Relaxed structures: FrLiHgS2

One point defect at a time was put into FrLiHgS2: Li vacancy; S-on-Hg antisite. The perfect cell has 25 atoms. Its lattice was held, and the atoms relaxed.

FrLiHgS2 (I-4m2), relaxed in r2SCAN-L (VASP):
{"group": "I-4m2", "cell": {"a": 4.303, "c": 14.424}, "sites": [["Fr", "2a", 0, 0, 0], ["Hg", "2d", 0, 0.5, 0.75], ["Li", "2c", 0, 0.5, 0.25], ["S", "4e", 0, 0, 0.3503]]}

A neutral Li vacancy in FrLiHgS2 (I-4m2), 25-atom cell, relaxed in r2SCAN (VASP):
{"group": "I-4", "cell": {"a": 9.603, "c": 14.504}, "sites": [["Fr", "2c", 0, 0.5, 0.25], ["Fr", "8g", 0.0954, 0.1978, 0.7519], ["Hg", "2b", 0, 0, 0.5], ["Hg", "8g", 0.0928, 0.7208, 0.9987], ["Li", "8g", 0.0897, 0.6986, 0.4981], ["S", "4f", 0, 0.5, 0.5939], ["S", "8g", 0.1078, 0.1993, 0.4042], ["S", "8g", 0.1086, 0.2178, 0.1037]]}

A neutral Li vacancy in FrLiHgS2 (I-4m2), 25-atom cell, relaxed in PBEsol (VASP):
{"group": "I-4", "cell": {"a": 9.472, "c": 14.212}, "sites": [["Fr", "2a", 0, 0, 0], ["Fr", "8g", 0.0963, 0.6977, 0.5017], ["Hg", "2c", 0, 0.5, 0.25], ["Hg", "8g", 0.0936, 0.2181, 0.7489], ["Li", "8g", 0.0916, 0.199, 0.2486], ["S", "4e", 0, 0, 0.3474], ["S", "8g", 0.1064, 0.6996, 0.1509], ["S", "8g", 0.1077, 0.7164, 0.8557]]}

A neutral Li vacancy in FrLiHgS2 (I-4m2), 25-atom cell, relaxed in r2SCAN-L (VASP):
{"group": "I-4", "cell": {"a": 9.622, "c": 14.424}, "sites": [["Fr", "2a", 0, 0, 0], ["Fr", "8g", 0.0947, 0.6978, 0.502], ["Hg", "2c", 0, 0.5, 0.25], ["Hg", "8g", 0.092, 0.2228, 0.7487], ["Li", "8g", 0.0876, 0.1989, 0.2479], ["S", "4e", 0, 0, 0.3444], ["S", "8g", 0.1089, 0.699, 0.1531], ["S", "8g", 0.1099, 0.7209, 0.8559]]}
